Relaxed structures from a DFT study of Cl substituting for Rh at the Σ3 (112)[1-10] symmetric tilt grain boundary in CsCl-type RhAl

They can include metastable forms and reference structures, such as a clean host or a free molecule. Learned potentials proposed many of the starting structures, and made any amorphous part.

A periodic cell (Al96ClRh95), relaxed in r2SCAN with the first 24 atoms held:
192
Lattice="8.4246 5.159 0 -8.4246 5.159 0 0 0 29.5467" pbc="T T T"
Rh -2.107 2.631 0
Rh 2.106 2.631 0
Al -6.319 5.204 0
Al -2.106 5.204 0
Al 2.106 5.204 0
Al 6.318 5.204 0
Rh -2.106 7.79 0
Rh 2.106 7.79 0
Al 0 1.769 1.339
Al -4.212 6.928 1.339
Al 0 6.928 1.339
Al 4.212 6.928 1.339
Rh -4.213 4.329 1.374
Rh 0 4.329 1.374
Rh 4.213 4.329 1.374
Rh 0 9.488 1.374
Al 0 1.769 28.207
Rh -4.213 4.329 28.173
Rh 0 4.329 28.173
Rh 4.213 4.329 28.173
Al -4.212 6.928 28.207
Al 0 6.928 28.207
Al 4.212 6.928 28.207
Rh 0 9.488 28.173
Al -2.106 3.46 2.473
Al 2.107 3.46 2.475
Rh -6.318 6.054 2.504
Rh -2.106 6.054 2.503
Rh 2.107 6.054 2.504
Rh 6.319 6.054 2.505
Al -2.106 8.619 2.475
Al 2.106 8.619 2.475
Al 0.002 0.018 3.719
Al -4.211 5.178 3.719
Al 0.002 5.177 3.718
Al 4.214 5.177 3.719
Rh -4.212 2.591 3.766
Rh 0.001 2.591 3.767
Rh 4.213 2.591 3.767
Rh 0.001 7.751 3.767
Al -2.105 1.728 4.932
Al 2.108 1.726 4.932
Rh -6.316 4.311 4.943
Rh -2.104 4.312 4.938
Rh 2.108 4.311 4.943
Rh 6.32 4.312 4.942
Al -2.104 6.887 4.932
Al 2.108 6.886 4.932
Rh 0.003 0.861 6.161
Al -4.21 3.448 6.157
Al 0.003 3.448 6.157
Al 4.215 3.448 6.16
Rh -4.21 6.02 6.162
Rh 0.004 6.021 6.16
Rh 4.214 6.02 6.161
Al 0.003 8.607 6.16
Rh -2.103 2.587 7.36
Rh 2.11 2.58 7.368
Al -6.315 5.16 7.37
Al -2.102 5.158 7.357
Al 2.11 5.16 7.37
Al 6.321 5.162 7.365
Rh -2.103 7.741 7.367
Rh 2.111 7.74 7.368
Al 0.005 1.716 8.576
Rh -4.208 4.297 8.576
Rh 0.005 4.297 8.574
Rh 4.216 4.298 8.579
Al -4.211 6.873 8.579
Al 0.008 6.873 8.572
Al 4.215 6.875 8.578
Rh 0.005 9.46 8.578
Al -2.102 3.434 9.81
Al 2.111 3.429 9.801
Rh -6.312 6.009 9.802
Rh -2.101 6.002 9.771
Rh 2.111 6.011 9.796
Rh 6.322 6.023 9.772
Al -2.102 8.604 9.803
Al 2.115 8.593 9.806
Rh -0.003 2.564 10.979
Al -4.203 5.133 11.015
Al -0.008 5.141 11.009
Al 4.228 5.151 11.011
Rh -4.198 7.718 10.99
Rh 0.013 7.733 10.962
Rh 4.22 7.727 10.986
Al -0.002 10.304 11.02
Rh -6.309 4.263 12.239
Rh 2.081 4.268 12.204
Rh 6.333 4.267 12.233
Al -2.065 6.847 12.178
Al -2.104 1.693 12.266
Al 2.088 1.693 12.277
Rh -2.104 4.267 12.262
Al 2.118 6.856 12.278
Al 4.081 3.49 13.317
Rh 0 5.988 13.348
Rh -0.007 0.803 13.387
Al -4.215 3.373 13.429
Al 0.008 3.372 13.412
Rh -4.253 5.941 13.367
Rh 4.222 5.972 13.389
Al 0.019 8.531 13.384
Rh -2.104 2.521 14.773
Rh 2.05 2.555 14.774
Al -1.918 5.006 14.773
Al -6.339 5.112 14.773
Al 2.058 5.133 14.773
Al 6.339 5.16 14.773
Cl -2.934 7.435 14.772
Rh 2.076 7.703 14.773
Al -4.215 3.375 16.117
Al 0.007 3.374 16.134
Rh -0.007 0.805 16.159
Al 4.081 3.491 16.23
Rh -4.253 5.944 16.179
Rh -0.001 5.991 16.198
Rh 4.222 5.974 16.158
Al 0.019 8.534 16.162
Al -2.104 1.694 17.28
Al 2.088 1.694 17.27
Rh -6.309 4.264 17.308
Rh -2.104 4.268 17.285
Rh 2.08 4.269 17.343
Rh 6.332 4.268 17.313
Al 2.118 6.857 17.268
Al -2.066 6.849 17.368
Al -4.203 5.134 18.531
Al -0.008 5.143 18.537
Al 4.228 5.152 18.536
Al -0.002 10.305 18.526
Rh -0.003 2.565 18.568
Rh -4.198 7.72 18.557
Rh 0.014 7.734 18.585
Rh 4.22 7.728 18.561
Al -2.102 3.436 19.736
Al 2.111 3.43 19.746
Rh -6.313 6.011 19.744
Al -2.102 8.605 19.744
Al 2.115 8.594 19.74
Rh -2.102 6.004 19.775
Rh 2.111 6.013 19.75
Rh 6.322 6.024 19.774
Al 0.005 1.717 20.97
Rh -4.208 4.299 20.97
Rh 0.005 4.298 20.972
Rh 4.215 4.299 20.968
Al -4.211 6.874 20.968
Al 0.008 6.875 20.974
Al 4.215 6.876 20.968
Rh 0.005 9.462 20.969
Rh -2.103 2.588 22.186
Rh 2.11 2.581 22.178
Al -6.315 5.161 22.176
Al -2.102 5.159 22.19
Al 2.11 5.162 22.177
Al 6.321 5.163 22.182
Rh -2.103 7.742 22.18
Rh 2.11 7.741 22.178
Rh 0.003 0.862 23.385
Al -4.21 3.449 23.389
Al 0.003 3.449 23.389
Al 4.215 3.449 23.387
Rh -4.21 6.021 23.384
Rh 0.004 6.022 23.387
Rh 4.214 6.021 23.385
Al 0.003 8.608 23.386
Al -2.105 1.728 24.614
Al 2.108 1.727 24.614
Rh -6.316 4.311 24.603
Rh -2.104 4.313 24.609
Rh 2.108 4.311 24.604
Rh 6.32 4.313 24.605
Al -2.104 6.887 24.615
Al 2.108 6.887 24.614
Al 0.002 0.019 25.827
Rh -4.212 2.592 25.78
Rh 0.002 2.592 25.78
Rh 4.213 2.592 25.779
Al -4.211 5.178 25.828
Al 0.002 5.178 25.828
Al 4.214 5.178 25.827
Rh 0.001 7.752 25.779
Rh -6.317 6.054 27.042
Rh -2.105 6.055 27.044
Rh 2.107 6.054 27.042
Rh 6.319 6.054 27.042
Al -2.106 3.461 27.073
Al 2.107 3.46 27.072
Al -2.106 8.62 27.072
Al 2.107 8.62 27.072

A periodic cell (Al96ClRh95), relaxed in r2SCAN with the first 24 atoms held:
192
Lattice="8.4246 5.159 0 -8.4246 5.159 0 0 0 29.5467" pbc="T T T"
Rh -2.107 2.631 0
Rh 2.106 2.631 0
Al -6.319 5.204 0
Al -2.106 5.204 0
Al 2.106 5.204 0
Al 6.318 5.204 0
Rh -2.106 7.79 0
Rh 2.106 7.79 0
Al 0 1.769 1.339
Al -4.212 6.928 1.339
Al 0 6.928 1.339
Al 4.212 6.928 1.339
Rh -4.213 4.329 1.374
Rh 0 4.329 1.374
Rh 4.213 4.329 1.374
Rh 0 9.488 1.374
Al 0 1.769 28.207
Rh -4.213 4.329 28.173
Rh 0 4.329 28.173
Rh 4.213 4.329 28.173
Al -4.212 6.928 28.207
Al 0 6.928 28.207
Al 4.212 6.928 28.207
Rh 0 9.488 28.173
Al -2.103 3.46 2.475
Al 2.11 3.458 2.477
Rh -6.315 6.052 2.506
Rh -2.102 6.055 2.505
Rh 2.11 6.051 2.506
Rh 6.322 6.052 2.505
Al -2.103 8.618 2.478
Al 2.109 8.617 2.476
Al 0.006 0.014 3.721
Al -4.205 5.176 3.721
Al 0.009 5.175 3.72
Al 4.221 5.173 3.722
Rh -4.206 2.588 3.768
Rh 0.009 2.588 3.768
Rh 4.22 2.589 3.772
Rh 0.007 7.747 3.77
Al -2.096 1.724 4.932
Al 2.117 1.722 4.937
Rh -6.31 4.306 4.944
Rh -2.095 4.313 4.935
Rh 2.12 4.305 4.946
Rh 6.33 4.307 4.946
Al -2.096 6.884 4.943
Al 2.118 6.88 4.935
Rh 0.012 0.854 6.163
Al -4.198 3.444 6.16
Al 0.015 3.443 6.159
Al 4.232 3.44 6.174
Rh -4.202 6.012 6.165
Rh 0.02 6.011 6.163
Rh 4.229 6.012 6.164
Al 0.011 8.598 6.166
Rh -2.09 2.59 7.348
Rh 2.123 2.572 7.369
Al -6.31 5.148 7.372
Al 2.137 5.145 7.375
Al -2.089 5.158 7.368
Al 6.334 5.153 7.379
Rh -2.086 7.729 7.378
Rh 2.128 7.732 7.366
Al 0.01 1.705 8.575
Rh -4.192 4.29 8.58
Rh 0.02 4.289 8.577
Rh 4.252 4.279 8.593
Al -4.194 6.865 8.586
Al 0.032 6.855 8.576
Al 4.242 6.86 8.581
Rh 0.008 9.438 8.578
Al -2.089 3.435 9.8
Al 2.129 3.417 9.81
Rh -6.314 5.988 9.777
Rh -2.085 6.006 9.792
Rh 2.166 5.975 9.778
Rh 6.34 6.021 9.784
Al 2.132 8.572 9.802
Al -2.081 8.61 9.901
Rh 0.059 7.685 10.946
Rh 0.012 2.567 10.97
Al -4.198 5.14 11.02
Al 0.031 5.13 11.013
Rh -4.213 7.701 10.979
Rh 4.232 7.722 10.983
Al 0.018 10.292 10.998
Al 4.292 5.115 11.074
Rh -6.292 4.274 12.233
Rh -2.096 4.272 12.239
Rh 2.119 4.267 12.236
Al -2.096 6.827 12.231
Al 2.135 6.837 12.243
Al -2.122 1.746 12.252
Al 2.114 1.704 12.27
Cl 6.646 4.284 13.175
Rh 0.051 0.92 13.348
Al -4.214 3.417 13.428
Al 0.026 3.393 13.416
Al 4.126 3.37 13.413
Rh -4.202 6.002 13.386
Rh 0.004 5.966 13.376
Rh 4.144 6.05 13.407
Al 0.226 8.398 13.386
Rh -2.108 2.579 14.769
Rh 2.142 2.568 14.806
Al -2.108 5.13 14.769
Al 2.094 5.14 14.778
Al -6.332 5.151 14.774
Rh 2.088 7.73 14.83
Rh -2.167 7.619 14.879
Al 6.227 5.308 15.1
Al -4.228 3.427 16.123
Al 0.003 3.405 16.115
Al 4.193 3.42 16.116
Al -0.023 8.575 16.13
Rh -0.03 0.84 16.166
Rh -4.232 6.003 16.16
Rh -0.01 6.009 16.16
Rh 4.172 6.033 16.191
Al -2.117 1.747 17.318
Al 2.095 1.722 17.264
Rh -6.335 4.295 17.309
Rh -2.115 4.282 17.293
Rh 2.092 4.288 17.305
Rh 6.294 4.27 17.346
Al -2.121 6.858 17.294
Al 2.069 6.889 17.286
Al -4.225 5.16 18.514
Al -0.012 5.16 18.512
Al 4.191 5.159 18.533
Al 8.412 5.164 18.522
Rh -4.229 2.589 18.569
Rh -0.007 2.589 18.565
Rh 4.197 2.583 18.568
Rh -0.017 7.747 18.572
Al -2.117 3.45 19.735
Al 2.095 3.45 19.734
Rh -6.331 6.026 19.745
Rh -2.117 6.019 19.748
Rh 2.091 6.027 19.749
Al 2.092 8.612 19.736
Rh 6.306 6.024 19.758
Al -2.122 8.601 19.758
Al -0.009 1.728 20.963
Rh -4.223 4.313 20.963
Rh -0.01 4.313 20.964
Rh 4.199 4.313 20.971
Al -4.224 6.885 20.962
Al -0.011 6.885 20.966
Al 4.2 6.888 20.965
Rh -0.01 9.472 20.968
Rh -2.115 2.593 22.175
Rh 2.097 2.592 22.174
Al -6.327 5.172 22.173
Al -2.115 5.169 22.175
Al 2.095 5.172 22.175
Al 6.309 5.171 22.179
Rh -2.116 7.749 22.178
Rh 2.096 7.751 22.174
Rh -0.007 0.87 23.382
Al -4.22 3.457 23.383
Al -0.007 3.457 23.382
Al 4.204 3.456 23.385
Rh -4.219 6.029 23.382
Rh -0.008 6.029 23.382
Rh 4.205 6.03 23.383
Al -0.007 8.616 23.384
Al -2.112 1.734 24.611
Al 2.101 1.734 24.61
Rh -6.324 4.318 24.601
Rh -2.112 4.317 24.602
Rh 2.1 4.318 24.601
Rh 6.313 4.317 24.602
Al -2.111 6.892 24.613
Al 2.1 6.893 24.611
Al -0.003 0.023 25.826
Rh -4.216 2.596 25.777
Rh -0.004 2.596 25.777
Rh 4.208 2.596 25.778
Al -4.216 5.181 25.826
Al -0.003 5.181 25.826
Al 4.209 5.182 25.826
Rh -0.004 7.755 25.778
Rh -6.32 6.057 27.04
Rh -2.108 6.056 27.041
Rh 2.104 6.056 27.041
Rh 6.317 6.057 27.041
Al -2.108 3.463 27.071
Al 2.105 3.463 27.07
Al -2.108 8.622 27.071
Al 2.105 8.622 27.07

A periodic cell (Al96ClRh95), relaxed in r2SCAN with the first 24 atoms held:
192
Lattice="8.4246 5.159 0 -8.4246 5.159 0 0 0 29.5467" pbc="T T T"
Rh -2.107 2.631 0
Rh 2.106 2.631 0
Al -6.319 5.204 0
Al -2.106 5.204 0
Al 2.106 5.204 0
Al 6.318 5.204 0
Rh -2.106 7.79 0
Rh 2.106 7.79 0
Al 0 1.769 1.339
Al -4.212 6.928 1.339
Al 0 6.928 1.339
Al 4.212 6.928 1.339
Rh -4.213 4.329 1.374
Rh 0 4.329 1.374
Rh 4.213 4.329 1.374
Rh 0 9.488 1.374
Al 0 1.769 28.207
Rh -4.213 4.329 28.173
Rh 0 4.329 28.173
Rh 4.213 4.329 28.173
Al -4.212 6.928 28.207
Al 0 6.928 28.207
Al 4.212 6.928 28.207
Rh 0 9.488 28.173
Al -2.105 3.456 2.478
Al 2.106 3.456 2.478
Rh -2.106 6.05 2.507
Rh 2.106 6.05 2.507
Rh 6.319 6.05 2.507
Rh -6.318 6.05 2.508
Al -2.106 8.615 2.478
Al 2.106 8.615 2.479
Al 0.001 0.01 3.723
Al -4.212 5.17 3.724
Al 0 5.169 3.723
Al 4.213 5.171 3.723
Rh -4.212 2.586 3.769
Rh 0 2.583 3.771
Rh 4.213 2.585 3.77
Rh 0 7.742 3.771
Al -2.105 1.717 4.938
Al 2.108 1.716 4.94
Rh -6.318 4.301 4.949
Rh 2.107 4.3 4.949
Rh 6.32 4.3 4.95
Al -2.106 6.875 4.94
Al 2.107 6.875 4.937
Rh -2.105 4.301 4.95
Rh 0.003 0.847 6.167
Al -4.211 3.433 6.166
Al 0.002 3.433 6.169
Al 4.214 3.435 6.166
Rh -4.21 6.008 6.167
Rh 0 6.005 6.168
Rh 4.214 6.011 6.162
Al 0 8.591 6.168
Rh -2.1 2.561 7.377
Rh 2.111 2.563 7.379
Al -6.315 5.142 7.38
Al -2.106 5.142 7.383
Al 2.108 5.144 7.376
Al 6.32 5.145 7.377
Rh -2.107 7.721 7.38
Rh 2.104 7.719 7.375
Al 0.011 1.688 8.586
Rh -4.211 4.27 8.574
Rh 0.005 4.281 8.586
Rh 4.215 4.291 8.572
Al -0.006 6.847 8.589
Al -4.209 6.856 8.595
Al 4.215 6.855 8.588
Rh 0 9.438 8.584
Al -2.097 3.409 9.815
Al 2.122 3.413 9.818
Rh -6.298 5.979 9.803
Rh -2.121 5.977 9.809
Rh 2.111 5.985 9.81
Rh 6.32 5.986 9.809
Al -2.114 8.569 9.821
Al 2.099 8.562 9.807
Rh 0.025 2.53 10.963
Al -4.203 5.132 11.043
Al 0.008 5.111 11.033
Al 4.218 5.124 11.03
Rh -4.206 7.714 11.003
Rh -0.03 7.678 10.969
Rh 4.217 7.714 10.988
Al -0.002 10.268 11.025
Rh -6.35 4.221 12.178
Rh -2.07 4.239 12.216
Al -2.096 1.685 12.276
Al 2.104 1.687 12.253
Rh 2.113 4.239 12.266
Rh 6.329 4.244 12.265
Al -2.122 6.829 12.295
Al 2.108 6.838 12.279
Rh 0.017 0.83 13.376
Al -4.198 3.275 13.398
Al -0.006 3.374 13.415
Al 4.225 3.388 13.418
Rh 0.008 5.983 13.387
Rh 4.222 5.95 13.395
Al 0.011 8.528 13.412
Cl -4.412 5.633 13.971
Rh -2.131 2.587 14.779
Rh 2.006 2.606 14.821
Al -6.561 5.077 14.815
Al -1.917 5.121 14.809
Al 2.113 5.146 14.778
Al 6.335 5.154 14.776
Rh -2.029 7.747 14.812
Rh 2.134 7.725 14.781
Al -4.201 3.401 16.14
Al 0.001 3.444 16.137
Al 4.226 3.48 16.103
Al 0.008 8.586 16.14
Rh -0.026 0.894 16.176
Rh 0.047 6.043 16.178
Rh 4.224 6.019 16.164
Rh -4.162 6.135 16.201
Al -2.112 1.742 17.277
Al 2.101 1.744 17.271
Rh -6.303 4.31 17.284
Rh -2.092 4.303 17.296
Rh 2.119 4.306 17.313
Rh 6.336 4.312 17.31
Al -2.065 6.906 17.28
Al 2.132 6.899 17.276
Al 0.01 0.021 18.52
Al -4.199 5.178 18.514
Al 0.015 5.178 18.523
Al 4.223 5.179 18.517
Rh -4.202 2.61 18.567
Rh 0.008 2.605 18.57
Rh 4.227 2.601 18.555
Rh 0.017 7.764 18.571
Al -2.094 3.467 19.735
Al 2.117 3.463 19.731
Rh -6.307 6.038 19.739
Rh -2.095 6.039 19.744
Rh 2.119 6.042 19.747
Rh 6.326 6.042 19.747
Al -2.096 8.624 19.732
Al 2.116 8.626 19.734
Al 0.009 1.74 20.962
Rh -4.203 4.326 20.962
Rh 0.01 4.326 20.964
Rh 4.221 4.322 20.955
Al -4.203 6.899 20.956
Al 0.01 6.899 20.964
Al 4.221 6.899 20.964
Rh 0.009 9.485 20.962
Rh -2.099 2.603 22.172
Rh 2.114 2.602 22.169
Al -6.311 5.182 22.17
Al -2.099 5.182 22.172
Al 2.114 5.181 22.171
Al 6.325 5.181 22.171
Rh -2.099 7.762 22.17
Rh 2.114 7.762 22.173
Rh 0.006 0.878 23.379
Al -4.206 3.465 23.382
Al 0.006 3.465 23.381
Al 4.218 3.464 23.38
Rh -4.207 6.037 23.378
Rh 0.006 6.037 23.38
Rh 4.218 6.035 23.377
Al 0.006 8.624 23.381
Al -2.102 1.74 24.609
Al 2.111 1.74 24.608
Rh -6.315 4.324 24.599
Rh -2.102 4.324 24.599
Rh 2.111 4.324 24.599
Rh 6.323 4.324 24.598
Al -2.102 6.899 24.608
Al 2.111 6.899 24.609
Al 0.003 0.026 25.825
Rh -4.21 2.599 25.775
Rh 0.002 2.6 25.776
Rh 4.215 2.6 25.775
Al -4.21 5.185 25.824
Al 0.003 5.185 25.825
Al 4.216 5.185 25.824
Rh 0.003 7.759 25.776
Rh -6.317 6.059 27.039
Rh -2.105 6.059 27.039
Rh 2.108 6.059 27.04
Rh 6.32 6.058 27.039
Al -2.105 3.465 27.07
Al 2.107 3.465 27.07
Al -2.105 8.624 27.069
Al 2.108 8.624 27.069

A slab (Al96ClRh95), relaxed in r2SCAN with the first 24 atoms held:
192
Lattice="8.4246 5.159 0 -8.4246 5.159 0 0 0 41.01" pbc="T T F"
Rh -4.213 4.344 18.525
Rh 0 4.344 18.525
Rh 4.213 4.344 18.525
Rh 0 9.503 18.525
Al 0 1.785 18.557
Al -4.212 6.944 18.557
Al 0 6.944 18.557
Al 4.212 6.944 18.557
Rh -2.107 2.648 19.896
Rh 2.106 2.648 19.896
Al -6.319 5.22 19.896
Al -2.106 5.22 19.896
Al 2.106 5.22 19.896
Al 6.318 5.22 19.896
Rh -2.106 7.807 19.896
Rh 2.106 7.807 19.896
Al 0 1.784 21.236
Al -4.212 6.943 21.236
Al 0 6.943 21.236
Al 4.212 6.943 21.236
Rh -4.213 4.344 21.27
Rh 0 4.344 21.27
Rh 4.213 4.344 21.27
Rh 0 9.503 21.27
Cl 4.216 2.586 4.501
Al 0.024 3.409 6.522
Al 4.205 3.538 6.476
Rh -4.218 6.013 6.529
Al -0.04 8.569 6.521
Rh -0.017 0.827 6.614
Al -4.218 3.623 6.552
Rh 0.006 5.986 6.613
Al 2.107 1.659 7.54
Al -2.118 6.818 7.541
Al -2.126 1.631 7.564
Al 2.115 6.789 7.565
Rh -6.338 4.192 7.657
Rh -2.1 4.193 7.659
Rh 2.12 4.227 7.695
Rh 6.29 4.228 7.696
Al 4.206 5.169 8.747
Al -4.219 5.167 8.843
Rh 4.206 7.684 8.848
Rh -0.01 2.556 8.937
Rh 4.205 2.576 8.894
Al -0.005 5.142 8.873
Rh -0.004 7.715 8.937
Al -0.008 10.301 8.873
Al -2.122 3.429 10.043
Al 2.109 8.588 10.043
Al 2.107 3.429 10.055
Rh -6.325 6.012 10.096
Rh -2.112 6.013 10.096
Rh 2.117 6.014 10.105
Rh 6.295 6.014 10.105
Al -2.119 8.588 10.056
Al -0.013 1.712 11.3
Rh -4.218 4.304 11.299
Rh -0.004 4.297 11.309
Rh 4.206 4.3 11.302
Al -4.218 6.884 11.282
Al 0.001 6.872 11.3
Al 4.206 6.882 11.281
Rh -0.008 9.457 11.309
Rh -2.115 2.597 12.52
Rh 2.1 2.591 12.522
Al -6.323 5.169 12.502
Al -2.111 5.169 12.502
Al 2.104 5.167 12.503
Al 6.31 5.167 12.503
Rh -2.11 7.75 12.523
Rh 2.104 7.756 12.519
Rh -0.006 0.872 13.725
Al -4.216 3.462 13.718
Al -0.004 3.458 13.721
Al 4.208 3.461 13.714
Rh -4.216 6.035 13.723
Rh -0.002 6.03 13.725
Rh 4.208 6.034 13.721
Al -0.004 8.617 13.721
Al -2.11 1.741 14.948
Al 2.104 1.741 14.949
Rh -6.321 4.327 14.945
Rh -2.11 4.327 14.945
Rh 2.104 4.326 14.945
Rh 6.314 4.327 14.946
Al -2.11 6.9 14.949
Al 2.104 6.9 14.948
Rh -4.215 2.606 16.123
Rh -0.002 2.605 16.123
Rh 4.21 2.607 16.123
Rh -0.002 7.764 16.124
Al -0.003 0.032 16.17
Al -4.215 5.192 16.168
Al -0.002 5.19 16.169
Al 4.21 5.192 16.168
Al -2.107 3.475 17.414
Al 2.106 3.475 17.414
Rh -6.32 6.069 17.387
Rh -2.107 6.068 17.387
Rh 2.105 6.069 17.387
Rh 6.317 6.069 17.388
Al -2.107 8.634 17.414
Al 2.105 8.635 17.414
Al -2.107 3.475 22.377
Al 2.105 3.475 22.377
Rh -6.32 6.069 22.406
Rh -2.107 6.069 22.406
Rh 2.105 6.069 22.406
Rh 6.317 6.069 22.406
Al -2.107 8.634 22.377
Al 2.105 8.634 22.377
Al -0.002 0.033 23.625
Al -4.215 5.192 23.625
Al -0.002 5.192 23.625
Al 4.21 5.192 23.625
Rh -4.214 2.607 23.671
Rh -0.002 2.607 23.671
Rh 4.21 2.607 23.671
Rh -0.002 7.766 23.671
Al -2.109 1.741 24.841
Al 2.103 1.741 24.841
Al -2.109 6.9 24.841
Al 2.103 6.9 24.841
Rh -6.322 4.325 24.851
Rh -2.109 4.325 24.851
Rh 2.103 4.325 24.851
Rh 6.315 4.325 24.851
Rh -0.004 0.877 26.071
Al -4.216 3.462 26.075
Al -0.004 3.462 26.075
Al 4.208 3.462 26.075
Rh -4.217 6.036 26.071
Rh -0.004 6.036 26.071
Rh 4.208 6.036 26.071
Al -0.004 8.621 26.075
Rh -2.111 2.592 27.28
Rh 2.101 2.592 27.28
Al -6.324 5.172 27.282
Al -2.112 5.172 27.282
Al 2.101 5.172 27.281
Al 6.313 5.172 27.282
Rh -2.111 7.751 27.28
Rh 2.101 7.751 27.28
Al -0.006 1.727 28.509
Rh -4.219 4.314 28.489
Rh -0.007 4.314 28.489
Rh 4.206 4.314 28.489
Al -4.218 6.886 28.509
Al -0.006 6.886 28.509
Al 4.206 6.886 28.509
Rh -0.006 9.473 28.489
Al -2.113 3.436 29.714
Al 2.099 3.436 29.714
Rh -6.325 6.015 29.702
Rh -2.113 6.016 29.702
Rh 2.099 6.016 29.702
Rh 6.311 6.016 29.702
Al -2.113 8.595 29.714
Al 2.099 8.595 29.714
Rh -0.008 2.578 30.906
Rh 4.205 2.578 30.906
Rh -0.008 7.737 30.906
Rh 4.205 7.737 30.906
Al -4.22 5.155 30.972
Al -0.008 5.155 30.972
Al 4.205 5.155 30.972
Al 8.417 5.155 30.972
Rh -6.326 4.283 32.092
Rh -2.114 4.283 32.092
Rh 2.098 4.283 32.092
Rh 6.311 4.283 32.092
Al -2.114 1.709 32.151
Al 2.099 1.709 32.151
Al -2.114 6.868 32.151
Al 2.099 6.868 32.151
Rh -0.006 0.786 33.357
Rh -4.218 5.946 33.357
Rh -0.006 5.945 33.357
Rh 4.207 5.946 33.357
Al -4.219 3.39 33.482
Al -0.007 3.389 33.482
Al 4.206 3.39 33.482
Al -0.007 8.548 33.482
Rh -2.112 2.549 34.42
Rh 2.1 2.549 34.42
Rh -2.112 7.708 34.42
Rh 2.1 7.708 34.42
Al -6.324 5.138 34.494
Al -2.112 5.138 34.495
Al 2.1 5.138 34.494
Al 6.313 5.138 34.495
